Relaxed point defects in CdZn2Sn3N6 (C2)

Each is one defect in a periodic cell, named by the atoms that it adds and removes. Nearby atoms may have rearranged, and its site needn't be the most stable one. Unless it was free, the lattice is the bulk crystal's, which may come from another functional.

One interstitial Sn atom (Cd8N48Sn25Zn16, charge +4), loosely relaxed in r2SCAN+rVV10:
97
Lattice="0 -9.6645 0 10.7693 0 0.0374 4.2505 0 12.9524" pbc="T T T"
N 5.36 -8.368 0.059
N 0.068 -6.072 0.099
N 5.373 -3.572 0.074
N 10.695 -1.099 0.123
Sn 9.107 -7.276 0.602
Sn 3.878 -4.844 0.63
Sn 9.11 -2.339 0.594
Sn 3.864 -0.009 0.635
N 2.032 -3.762 0.896
N 2.128 -8.675 1.15
N 7.474 -6.126 1.051
N 7.439 -1.276 1.056
Zn 5.887 -7.247 1.703
Zn 5.895 -2.414 1.712
Sn 11.218 -4.832 1.806
Zn 11.224 -0.009 1.789
N 9.781 -8.331 2.222
N 4.384 -5.952 2.244
N 9.738 -3.496 2.242
N 4.415 -1.14 2.239
Cd 8.014 -9.644 2.791
Cd 2.701 -7.29 2.819
Cd 7.951 -4.851 2.819
Cd 2.669 -2.369 2.793
N 6.292 -8.339 3.353
N 11.698 -5.953 3.436
N 6.288 -3.511 3.368
N 11.681 -1.126 3.396
Sn 4.8 -4.823 3.931
Sn 4.818 -0.002 3.923
Sn 10.134 -7.289 3.957
Sn 10.165 -2.373 3.995
N 3.204 -8.548 4.544
N 8.571 -6.109 4.54
N 3.173 -3.693 4.494
N 8.548 -1.266 4.532
Sn 6.904 -7.254 4.993
Sn 6.907 -2.423 5.006
Sn 12.319 -0.015 5.03
Sn 12.312 -4.806 5.09
N 10.721 -8.461 5.521
N 5.31 -6.044 5.504
N 10.691 -3.626 5.535
N 5.321 -1.208 5.517
Zn 9.112 -9.651 6.023
Zn 3.744 -7.267 6.028
Zn 9.106 -4.838 6.039
Zn 3.73 -2.401 6.001
N 7.499 -8.519 6.522
N 7.509 -3.677 6.549
N 12.891 -6.115 6.559
N 12.893 -1.268 6.571
Zn 5.891 -4.836 7.031
Zn 5.884 -9.654 7.06
Zn 11.274 -7.258 7.087
Zn 11.283 -2.395 7.099
N 4.315 -3.632 7.547
N 4.3 -8.456 7.594
N 9.692 -6.035 7.583
N 9.709 -1.168 7.571
Sn 2.72 -4.843 8.042
Sn 8.107 -7.278 8.056
Sn 8.121 -2.381 8.051
Sn 2.699 -0.005 8.079
N 6.418 -6.161 8.504
N 6.449 -1.283 8.544
N 11.821 -8.528 8.57
N 11.856 -3.695 8.558
Sn 4.827 -2.394 9.108
Sn 10.21 -9.643 9.189
Sn 4.826 -7.264 9.187
Sn 10.257 -4.822 9.159
N 8.704 -8.325 9.723
N 3.312 -5.947 9.686
N 8.799 -3.442 9.698
N 3.323 -1.125 9.703
Cd 7.182 -4.806 9.97
Cd 12.317 -7.235 10.298
Cd 12.312 -2.364 10.284
Cd 7.018 0.001 10.25
N 5.206 -8.43 10.855
N 10.58 -5.923 10.878
N 5.207 -3.447 10.894
N 10.595 -1.086 10.884
Zn 14.218 -4.676 11.177
Zn 9.11 -7.227 11.367
Zn 9.139 -2.397 11.401
Zn 14.433 -0.004 11.376
N 12.896 -8.545 12.026
Zn 5.744 -4.911 12.046
N 7.569 -1.271 12.044
N 7.382 -6.106 12.056
N 12.852 -3.676 12.077
Sn 11.196 -9.622 12.484
Sn 5.875 -7.531 12.53
Sn 11.197 -4.822 12.493
Sn 5.809 -2.161 12.454

One interstitial Sn atom (Cd8N48Sn25Zn16, charge +2), loosely relaxed in r2SCAN+rVV10:
97
Lattice="0 -9.6645 0 10.7693 0 0.0374 4.2505 0 12.9524" pbc="T T T"
N 5.427 -8.464 0.023
Sn 3.812 -9.651 0.534
Sn 9.146 -7.273 0.523
Sn 9.252 -2.435 0.508
Sn 3.807 -4.829 0.573
N 1.915 -3.927 0.649
N 2.105 -8.594 0.977
N 7.49 -6.144 1.003
N 7.628 -1.275 0.968
Zn 6.188 -2.455 1.427
Zn 11.215 -9.554 1.612
Zn 5.925 -7.283 1.614
Zn 11.165 -5.014 1.579
Cd 1.39 -2.488 2.109
N 9.756 -8.326 2.178
N 4.41 -6.047 2.167
N 9.815 -3.487 2.22
N 4.628 -0.907 2.221
Cd 8.033 -9.642 2.743
Cd 2.61 -7.273 2.698
Cd 8.021 -4.823 2.717
Sn 3.964 -2.778 2.741
N 11.698 -5.908 3.309
N 6.138 -3.509 3.341
N 6.382 -8.254 3.362
N 11.461 -1.005 3.418
Sn 10.203 -7.23 3.866
Sn 4.868 -5.137 3.949
Sn 4.86 -9.481 3.953
Sn 10.003 -2.402 4.021
N 3.163 -8.484 4.493
N 8.615 -6.055 4.482
N 3.326 -3.772 4.546
N 8.433 -1.245 4.546
Sn 12.313 -4.811 4.946
Sn 12.309 -9.662 4.999
Sn 7.051 -7.268 5.028
Sn 6.821 -2.426 5.014
N 10.704 -8.44 5.467
N 10.719 -3.615 5.508
N 5.269 -1.161 5.473
N 5.398 -6.156 5.595
Zn 9.138 -9.66 6.027
Zn 3.707 -7.275 6.041
Zn 9.132 -4.839 6.024
Zn 3.721 -2.394 6.014
N 2.118 -6.072 6.45
N 7.5 -3.688 6.505
N 12.887 -1.262 6.527
N 7.554 -8.527 6.566
Zn 11.278 -7.236 7.027
Zn 5.913 -9.644 7.055
Zn 5.92 -4.851 7.086
Zn 11.298 -2.423 7.076
N 4.314 -3.642 7.485
N 9.708 -1.224 7.547
N 4.313 -8.471 7.551
N 9.697 -6.04 7.556
Sn 2.723 -4.851 8.021
Sn 8.126 -7.263 8.111
Sn 8.111 -2.435 8.058
Sn 2.711 -0.009 8.051
N 11.823 -8.536 8.497
N 6.464 -6.14 8.542
N 11.848 -3.713 8.531
N 6.463 -1.286 8.5
Sn 4.828 -2.409 9.043
Sn 4.85 -7.263 9.142
Sn 10.24 -4.837 9.149
Sn 10.239 -0.015 9.144
N 3.339 -5.957 9.639
N 8.754 -8.371 9.716
N 8.728 -3.536 9.681
N 3.352 -1.108 9.666
Cd 12.39 -7.267 10.241
Cd 7.023 -0.006 10.247
Cd 7.036 -4.878 10.28
Cd 12.41 -2.437 10.269
N 5.233 -3.585 10.658
N 5.278 -8.389 10.813
N 10.648 -5.983 10.81
N 10.661 -1.147 10.814
Zn 3.775 -4.865 11.293
Zn 9.191 -2.444 11.324
Zn 3.786 -0.002 11.325
Zn 9.174 -7.27 11.372
N 12.948 -8.594 11.969
N 7.598 -6.177 12.025
N 12.973 -3.763 11.994
N 7.615 -1.341 11.992
Sn 5.892 -2.434 12.18
Sn 5.879 -7.251 12.415
Sn 11.28 -4.868 12.401
Sn 11.261 -0.004 12.403
N 14.988 -6.098 12.918
N 9.695 -3.638 12.931
N 4.352 -1.229 12.951

One interstitial Sn atom (Cd8N48Sn25Zn16, charge +3, atomic moments summing to 0.8 μB), loosely relaxed in r2SCAN+rVV10:
97
Lattice="0 -9.6645 0 10.7693 0 0.0374 4.2505 0 12.9524" pbc="T T T"
N 5.431 -8.459 0.024
N 0.119 -1.238 0.015
Sn 3.811 -9.641 0.508
Sn 9.158 -7.253 0.525
Sn 3.848 -4.887 0.525
Sn 9.259 -2.432 0.511
N 2.023 -3.89 0.717
N 2.108 -8.591 0.973
N 7.494 -6.131 1.004
N 7.633 -1.271 0.967
Zn 6.194 -2.45 1.408
Zn 11.216 -9.541 1.617
Zn 5.939 -7.28 1.607
Zn 11.2 -5.004 1.598
Cd 1.395 -2.455 2.125
N 9.756 -8.317 2.177
N 4.408 -6.037 2.158
N 9.837 -3.485 2.22
N 4.616 -0.929 2.199
Cd 8.038 -9.638 2.738
Cd 2.605 -7.273 2.693
Cd 8.038 -4.817 2.711
Sn 3.975 -2.741 2.837
N 11.699 -5.915 3.315
N 6.081 -3.494 3.322
N 6.371 -8.257 3.352
N 11.451 -0.99 3.428
Sn 4.851 -9.478 3.948
Sn 10.196 -7.232 3.87
Sn 4.88 -5.167 3.945
Sn 10.001 -2.4 4.026
N 3.158 -8.481 4.485
N 8.603 -6.053 4.477
N 3.327 -3.794 4.532
N 8.422 -1.249 4.537
Sn 12.303 -9.654 5.012
Sn 7.051 -7.28 5.026
Sn 12.291 -4.823 4.955
Sn 6.81 -2.423 5.008
N 10.695 -8.436 5.474
N 10.711 -3.617 5.512
N 5.249 -1.169 5.456
N 5.397 -6.167 5.597
Zn 3.7 -7.279 6.043
Zn 9.12 -4.842 6.024
Zn 3.715 -2.396 6.035
Zn 9.132 0 6.027
N 2.118 -6.07 6.452
N 7.489 -3.689 6.491
N 12.885 -1.264 6.531
N 7.545 -8.539 6.563
Zn 11.272 -7.236 7.035
Zn 5.899 -9.65 7.055
Zn 5.916 -4.854 7.084
Zn 11.296 -2.426 7.08
N 4.305 -8.475 7.548
N 4.31 -3.647 7.492
N 9.707 -1.227 7.542
N 9.691 -6.04 7.553
Sn 2.716 -4.855 8.031
Sn 8.122 -7.268 8.105
Sn 8.108 -2.436 8.051
Sn 2.71 -0.015 8.062
N 11.824 -8.537 8.499
N 6.457 -6.147 8.531
N 11.843 -3.715 8.533
N 6.454 -1.296 8.492
Sn 4.845 -7.267 9.138
Sn 10.234 -4.839 9.146
Sn 4.829 -2.418 9.06
Sn 10.239 -0.02 9.14
N 3.338 -5.959 9.644
N 8.751 -8.378 9.708
N 8.728 -3.532 9.678
N 3.353 -1.117 9.675
Cd 12.385 -7.268 10.245
Cd 7.015 -0.005 10.228
Cd 7.035 -4.876 10.253
Cd 12.405 -2.437 10.268
N 5.241 -3.592 10.687
N 5.27 -8.396 10.809
N 10.64 -5.977 10.815
N 10.664 -1.141 10.818
Zn 3.77 -4.865 11.292
Zn 9.195 -2.439 11.318
Zn 3.787 -0.01 11.33
Zn 9.177 -7.283 11.355
N 12.962 -8.582 11.978
N 7.585 -6.194 11.988
N 12.974 -3.758 11.996
N 7.625 -1.334 11.976
Sn 5.914 -2.425 12.186
Sn 11.273 -9.659 12.401
Sn 5.871 -7.26 12.404
Sn 11.286 -4.861 12.398
N 4.243 -6.068 12.895
N 9.684 -3.635 12.943

N in place of one Cd atom (Cd7N49Sn24Zn16, charge +1), loosely relaxed in r2SCAN+rVV10:
96
Lattice="0 -9.6645 0 10.7693 0 0.0374 4.2505 0 12.9524" pbc="T T T"
N 5.351 -3.583 0.019
N 10.769 -6.058 0.09
Sn 9.066 -7.138 0.333
Sn 3.78 -4.831 0.542
Sn 3.797 -0.003 0.527
Sn 9.149 -2.404 0.575
N 2.079 -8.574 0.996
N 7.445 -6.13 0.994
N 2.077 -3.75 0.984
N 7.469 -1.353 0.979
Zn 0.75 -0.254 1.541
Zn 5.867 -7.27 1.638
Zn 5.909 -2.389 1.646
Zn 11.253 -4.82 1.671
N 4.387 -1.117 2.147
N 4.392 -5.939 2.157
N 9.792 -3.528 2.178
N 9.3 -8.565 2.357
N 8.441 -9.307 2.607
Cd 2.686 -7.261 2.728
Cd 8.041 -4.812 2.723
Cd 2.682 -2.437 2.714
N 6.313 -8.305 3.275
N 11.681 -5.967 3.327
N 6.316 -3.515 3.294
N 11.695 -1.093 3.329
Sn 4.879 -9.654 3.804
Sn 4.833 -4.833 3.843
Sn 10.161 -2.387 3.856
Sn 10.22 -7.133 4.127
N 3.237 -8.544 4.459
N 8.544 -6.093 4.497
N 3.217 -3.702 4.458
N 8.614 -1.25 4.501
Sn 6.903 -7.294 4.93
Sn 6.959 -2.376 4.891
Sn 12.337 -4.817 4.97
Sn 12.365 -0.014 4.956
N 10.725 -3.619 5.442
N 5.341 -1.199 5.424
N 10.742 -8.498 5.517
N 5.337 -6.033 5.451
Zn 3.769 -2.406 5.948
Zn 3.76 -7.255 5.951
Zn 9.115 -4.782 6.002
Zn 9.098 -0.028 5.984
N 7.512 -8.509 6.496
N 2.132 -6.095 6.472
N 7.502 -3.652 6.469
N 2.132 -1.274 6.471
Zn 5.904 -4.818 6.992
Zn 11.273 -2.415 7.026
Zn 5.892 -0.013 7
Zn 11.311 -7.239 7.088
N 4.304 -8.46 7.522
N 9.695 -6.034 7.529
N 4.304 -3.622 7.516
N 9.691 -1.21 7.553
Sn 8.089 -7.25 8.04
Sn 2.71 -4.835 8.031
Sn 8.085 -2.421 8.038
Sn 2.715 -0.022 8.028
N 11.821 -8.559 8.524
N 6.433 -6.11 8.49
N 11.822 -3.698 8.52
N 6.43 -1.286 8.502
Sn 4.831 -7.246 9.113
Sn 10.208 -4.822 9.139
Sn 4.832 -2.425 9.118
Sn 10.197 -0.005 9.153
N 8.707 -8.338 9.676
N 3.32 -5.945 9.667
N 8.702 -3.516 9.675
N 3.323 -1.122 9.66
Cd 6.978 -9.657 10.239
Cd 12.335 -7.245 10.231
Cd 6.993 -4.849 10.245
Cd 12.351 -2.415 10.284
N 5.218 -8.365 10.806
N 10.61 -5.944 10.83
N 5.231 -3.562 10.798
N 10.61 -1.111 10.835
Zn 9.122 -7.248 11.35
Zn 3.727 -4.813 11.308
Zn 9.116 -2.405 11.344
Zn 3.766 -0.029 11.309
N 12.911 -8.615 11.98
N 7.522 -6.16 11.993
N 12.928 -3.753 12.015
N 7.518 -1.315 11.975
Sn 5.851 -7.269 12.419
Sn 11.189 -4.779 12.428
Sn 5.853 -2.45 12.404
Sn 11.203 -0.028 12.491
N 4.251 -1.212 12.931
N 9.623 -8.426 12.96

N in place of one Cd atom (Cd7N49Sn24Zn16, charge -1), loosely relaxed in r2SCAN+rVV10:
96
Lattice="0 -9.6645 0 10.7693 0 0.0374 4.2505 0 12.9524" pbc="T T T"
Sn 3.774 -4.831 0.523
Sn 3.789 -0.035 0.523
Sn 9.185 -7.268 0.552
Sn 9.161 -2.391 0.575
N 7.443 -1.425 0.929
N 2.119 -8.597 0.962
N 7.491 -6.146 0.992
N 2.078 -3.764 0.967
Zn 5.813 -7.121 1.36
Zn 11.242 -4.859 1.643
Zn 5.913 -2.432 1.628
Zn 11.251 -0.021 1.64
N 9.922 -8.312 2.096
N 4.365 -1.197 2.123
N 4.398 -5.981 2.155
N 9.79 -3.524 2.178
Cd 2.609 -7.267 2.699
Cd 8.049 -4.814 2.72
Cd 2.598 -2.449 2.71
N 7.655 -9.221 3.132
N 11.684 -5.928 3.326
N 6.304 -3.534 3.309
N 11.678 -1.105 3.325
N 6.749 -8.565 3.537
Sn 10.181 -7.293 3.81
Sn 4.797 -4.827 3.828
Sn 4.713 -0.018 3.78
Sn 10.116 -2.354 3.85
N 3.142 -8.527 4.481
N 8.646 -6.065 4.483
N 3.193 -3.714 4.464
N 8.56 -1.266 4.572
Sn 12.28 -4.829 4.949
Sn 6.915 -2.389 4.915
Sn 12.259 -0.013 4.969
Sn 7.027 -7.096 5.133
N 5.296 -6.056 5.432
N 10.712 -3.578 5.448
N 5.296 -1.184 5.41
N 10.684 -8.432 5.469
Zn 3.721 -2.406 5.939
Zn 9.11 -9.643 5.983
Zn 3.695 -7.266 5.963
Zn 9.153 -4.781 5.989
N 12.873 -6.078 6.508
N 7.479 -3.682 6.48
N 12.88 -1.26 6.513
N 7.511 -8.481 6.566
Zn 5.868 -9.66 6.988
Zn 11.258 -7.234 7.023
Zn 5.874 -4.807 7.035
Zn 11.258 -2.4 7.03
N 4.288 -8.45 7.523
N 4.287 -3.613 7.51
N 9.677 -6.016 7.558
N 9.679 -1.189 7.557
Sn 2.687 -4.829 8.022
Sn 8.084 -2.421 8.024
Sn 2.688 -0.005 8.028
Sn 8.104 -7.237 8.125
N 11.805 -8.522 8.513
N 6.42 -6.111 8.507
N 11.813 -3.68 8.526
N 6.423 -1.279 8.476
Sn 4.813 -7.249 9.129
Sn 4.817 -2.406 9.113
Sn 10.212 -4.809 9.157
Sn 10.215 -0.002 9.16
N 3.314 -5.932 9.645
N 8.713 -8.36 9.722
N 8.697 -3.507 9.672
N 3.318 -1.096 9.656
Cd 6.966 -0.015 10.248
Cd 12.354 -7.247 10.274
Cd 6.981 -4.827 10.266
Cd 12.364 -2.408 10.298
N 5.231 -8.37 10.804
N 10.615 -5.94 10.835
N 5.235 -3.528 10.786
N 10.617 -1.107 10.836
Zn 3.76 -4.841 11.319
Zn 3.741 -0.004 11.338
Zn 9.137 -7.255 11.361
Zn 9.143 -2.418 11.352
N 12.917 -8.569 11.986
N 7.534 -6.173 11.982
N 12.961 -3.747 11.997
N 7.532 -1.342 11.961
Sn 5.833 -7.26 12.437
Sn 11.253 -4.795 12.432
Sn 5.836 -2.427 12.42
Sn 11.271 -0.042 12.493
N 4.245 -6.011 12.912
N 4.254 -1.197 12.935
N 9.648 -8.483 12.96
N 9.621 -3.629 12.956

N in place of one Cd atom (Cd7N49Sn24Zn16, charge +2, atomic moments summing to 0.8 μB), loosely relaxed in r2SCAN+rVV10:
96
Lattice="0 -9.6645 0 10.7693 0 0.0374 4.2505 0 12.9524" pbc="T T T"
N 5.363 -3.578 0.027
N 10.764 -6.056 0.096
Sn 9.07 -7.144 0.335
Sn 3.781 -4.832 0.546
Sn 3.796 -0.002 0.525
Sn 9.175 -2.399 0.565
N 2.087 -8.564 0.991
N 7.45 -6.134 0.994
N 2.081 -3.748 0.987
N 7.468 -1.344 0.978
Zn 0.773 -0.248 1.539
Zn 5.873 -7.267 1.622
Zn 11.255 -4.818 1.668
Zn 5.898 -2.395 1.651
N 4.391 -1.117 2.143
N 4.405 -5.951 2.155
N 9.787 -3.519 2.178
N 9.197 -8.666 2.394
N 8.335 -9.388 2.658
Cd 2.68 -7.252 2.722
Cd 8.044 -4.816 2.72
Cd 2.685 -2.436 2.713
N 6.325 -8.316 3.274
N 11.675 -5.965 3.321
N 6.319 -3.517 3.29
N 11.7 -1.081 3.328
Sn 4.859 -9.662 3.803
Sn 4.828 -4.838 3.838
Sn 10.195 -2.397 3.85
Sn 10.219 -7.143 4.112
N 3.242 -8.531 4.455
N 8.55 -6.094 4.492
N 3.217 -3.705 4.454
N 8.624 -1.262 4.532
Sn 6.915 -7.287 4.943
Sn 6.932 -2.392 4.9
Sn 12.335 -4.82 4.967
Sn 12.374 -0.011 4.957
N 5.341 -6.04 5.441
N 10.724 -3.614 5.444
N 5.339 -1.193 5.424
N 10.746 -8.496 5.512
Zn 3.762 -2.411 5.95
Zn 3.758 -7.248 5.957
Zn 9.123 -4.787 6.001
Zn 9.115 -0.004 6.005
N 7.517 -8.511 6.498
N 2.132 -6.091 6.471
N 7.512 -3.65 6.463
N 2.137 -1.269 6.47
Zn 5.903 -4.821 6.993
Zn 11.283 -2.411 7.027
Zn 5.889 -0.006 7.007
Zn 11.311 -7.233 7.084
N 4.305 -8.453 7.522
N 9.696 -6.032 7.529
N 4.31 -3.622 7.51
N 9.689 -1.21 7.543
Sn 8.09 -7.246 8.045
Sn 2.714 -4.831 8.03
Sn 8.082 -2.422 8.043
Sn 2.718 -0.017 8.03
N 11.821 -8.554 8.52
N 6.433 -6.107 8.486
N 11.823 -3.695 8.514
N 6.43 -1.285 8.498
Sn 4.826 -7.238 9.115
Sn 10.212 -4.82 9.138
Sn 4.832 -2.426 9.118
Sn 10.203 -0.001 9.151
N 8.709 -8.341 9.678
N 3.315 -5.937 9.67
N 8.704 -3.517 9.676
N 3.329 -1.117 9.66
Cd 6.974 -9.657 10.239
Cd 12.336 -7.24 10.226
Cd 6.988 -4.847 10.244
Cd 12.36 -2.413 10.27
N 5.222 -8.356 10.804
N 10.611 -5.942 10.83
N 5.228 -3.559 10.801
N 10.611 -1.122 10.831
Zn 9.117 -7.241 11.346
Zn 3.724 -4.806 11.309
Zn 9.113 -2.41 11.344
Zn 3.775 -0.024 11.305
N 12.914 -8.617 11.979
N 7.524 -6.153 11.992
N 12.921 -3.734 12.018
N 7.521 -1.317 11.975
Sn 5.848 -7.26 12.418
Sn 11.195 -4.783 12.427
Sn 5.856 -2.45 12.405
Sn 11.199 -0.012 12.463
N 4.261 -1.199 12.931
N 9.623 -8.425 12.958

N in place of one Zn atom (Cd8N49Sn24Zn15, charge +1), loosely relaxed in r2SCAN+rVV10:
96
Lattice="0 -9.6645 0 10.7693 0 0.0374 4.2505 0 12.9524" pbc="T T T"
N 5.396 -8.418 0.036
Sn 9.181 -7.23 0.536
Sn 3.812 -4.821 0.538
Sn 9.183 -2.388 0.549
Sn 3.821 -9.642 0.587
N 2.128 -8.549 1.002
N 7.485 -6.141 0.983
N 2.124 -3.715 0.981
N 7.497 -1.297 1.001
Zn 0.527 -9.636 1.608
Zn 5.914 -7.242 1.65
Zn 0.53 -4.821 1.603
Zn 5.916 -2.385 1.628
N 9.8 -8.353 2.148
N 4.433 -5.926 2.168
N 9.811 -3.521 2.151
N 4.45 -1.09 2.237
Cd 8.066 -9.647 2.724
Cd 2.696 -7.24 2.731
Cd 8.064 -4.825 2.688
Cd 2.703 -2.41 2.711
N 6.343 -8.353 3.349
N 11.728 -5.93 3.297
N 6.319 -3.464 3.311
N 11.762 -1.079 3.297
Sn 10.205 -7.234 3.828
Sn 10.283 -2.408 3.815
Sn 4.839 -9.615 3.926
Sn 4.844 -4.815 3.853
N 8.604 -6.089 4.429
N 8.691 -1.275 4.449
N 3.229 -8.525 4.512
N 3.215 -3.697 4.464
Sn 12.314 -4.851 4.945
Sn 7.163 -2.531 4.903
Sn 12.323 -9.655 4.952
Sn 6.969 -7.25 4.991
N 10.743 -8.429 5.43
N 5.353 -6.019 5.435
N 10.743 -3.604 5.444
N 5.695 -1.179 5.663
Zn 9.133 -9.616 5.951
Zn 3.754 -7.196 5.98
Zn 9.209 -4.906 5.956
Zn 3.474 -2.587 6.076
N 7.602 -8.479 6.477
N 12.854 -6.087 6.5
N 7.564 -3.79 6.471
N 12.885 -1.224 6.525
N 5.386 -1.081 6.931
Zn 11.251 -7.258 7.034
Zn 5.873 -4.869 7.027
Zn 11.276 -2.405 7.023
N 9.695 -1.179 7.511
N 4.184 -8.273 7.556
N 9.688 -6.032 7.576
N 4.242 -3.685 7.554
Sn 8.144 -2.444 7.918
N 6.193 -1.426 7.919
Sn 2.741 -9.597 8.013
Sn 8.064 -7.26 8.029
Sn 13.404 -4.908 8.106
N 11.787 -8.534 8.523
N 6.435 -6.091 8.536
N 11.791 -3.68 8.528
Sn 10.198 -9.661 9.143
Sn 4.809 -7.211 9.14
Sn 10.165 -4.793 9.149
Sn 4.684 -2.457 9.154
N 8.643 -3.434 9.65
N 8.672 -8.369 9.677
N 3.304 -5.895 9.737
N 3.299 -1.06 9.66
Cd 6.973 -9.589 10.313
Cd 12.328 -7.234 10.259
Cd 6.987 -4.827 10.267
Cd 12.327 -2.386 10.271
N 5.227 -8.356 10.819
N 10.577 -5.914 10.828
N 5.271 -3.484 10.809
N 10.595 -1.1 10.837
Zn 3.726 -9.638 11.34
Zn 9.123 -7.247 11.359
Zn 3.738 -4.802 11.365
Zn 9.109 -2.387 11.356
N 12.909 -8.546 11.986
N 7.541 -6.142 11.992
N 12.917 -3.703 11.997
N 7.53 -1.277 11.991
Sn 11.23 -9.646 12.447
Sn 5.853 -7.235 12.445
Sn 11.226 -4.805 12.44
Sn 5.845 -2.377 12.453
N 4.265 -5.999 12.949
N 4.253 -1.154 12.949
N 9.636 -3.567 12.969

N in place of one Zn atom (Cd8N49Sn24Zn15, charge +3), loosely relaxed in r2SCAN+rVV10:
96
Lattice="0 -9.6645 0 10.7693 0 0.0374 4.2505 0 12.9524" pbc="T T T"
N 5.391 -8.443 0.039
N 5.388 -3.589 0.038
Sn 9.177 -7.22 0.534
Sn 3.784 -4.821 0.521
Sn 3.8 -9.659 0.573
Sn 9.174 -2.422 0.555
N 2.081 -3.732 0.946
N 2.101 -8.573 0.987
N 7.487 -6.128 1.013
N 7.489 -1.328 1.011
Zn 11.263 -9.66 1.624
Zn 5.886 -7.217 1.601
Zn 11.267 -4.842 1.623
Zn 5.901 -2.404 1.638
N 9.78 -8.354 2.152
N 4.393 -5.934 2.157
N 9.755 -3.569 2.178
N 4.428 -1.114 2.24
Cd 2.64 -7.234 2.693
Cd 2.649 -2.418 2.667
Cd 8.059 -0.002 2.703
Cd 8.02 -4.86 2.768
N 6.327 -8.342 3.277
N 11.664 -5.94 3.316
N 11.697 -1.099 3.301
N 6.273 -3.473 3.361
Sn 10.169 -7.261 3.841
Sn 4.777 -4.828 3.843
Sn 10.223 -2.438 3.821
Sn 4.826 -9.582 3.873
N 3.201 -8.515 4.482
N 3.169 -3.691 4.451
N 8.622 -1.283 4.473
N 8.535 -6.199 4.575
Sn 6.841 -7.289 4.935
Sn 12.272 -4.851 4.946
Sn 12.318 -0.007 4.924
Sn 7.046 -2.486 4.952
N 10.709 -8.449 5.458
N 5.303 -6.035 5.456
N 10.678 -3.624 5.464
N 5.739 -0.906 5.769
Zn 9.302 -0.113 5.928
Zn 3.689 -7.216 5.984
Zn 9.14 -4.885 6.002
Zn 3.498 -2.556 6.033
N 12.841 -6.068 6.51
N 7.512 -3.702 6.539
N 12.884 -1.228 6.506
N 7.234 -8.862 6.58
N 6.437 -0.308 6.794
Zn 11.255 -7.252 7.043
Zn 5.876 -4.863 7.022
Zn 11.304 -2.441 7.02
N 4.199 -8.343 7.516
N 4.297 -3.628 7.494
N 9.743 -1.183 7.545
N 9.62 -6.095 7.564
Sn 2.698 -9.591 8.004
Sn 8.204 -2.435 8.004
N 6.501 -0.974 8.017
Sn 2.675 -4.868 8.056
Sn 8.042 -7.311 8.157
N 11.786 -8.507 8.532
N 6.406 -6.158 8.485
N 11.786 -3.711 8.517
Sn 4.775 -2.332 9.015
Sn 4.774 -7.274 9.128
Sn 10.182 -4.845 9.163
Sn 10.242 0 9.191
N 3.32 -1.054 9.624
N 8.704 -8.4 9.731
N 3.33 -5.898 9.693
N 8.673 -3.481 9.687
Cd 6.954 -4.842 10.242
Cd 6.961 -9.642 10.288
Cd 12.358 -7.225 10.284
Cd 12.378 -2.418 10.265
N 5.287 -3.419 10.686
N 5.226 -8.384 10.807
N 10.593 -5.937 10.848
N 10.64 -1.132 10.848
Zn 3.726 -9.66 11.347
Zn 3.767 -4.793 11.311
Zn 9.134 -7.25 11.4
Zn 9.148 -2.407 11.386
N 12.914 -8.555 11.996
N 7.531 -6.149 11.967
N 12.94 -3.728 11.987
N 7.548 -1.303 11.979
Sn 5.845 -7.251 12.426
Sn 5.842 -2.389 12.404
Sn 11.241 -9.662 12.465
Sn 11.24 -4.805 12.453
N 4.262 -6.001 12.917
N 15.01 -1.191 12.979
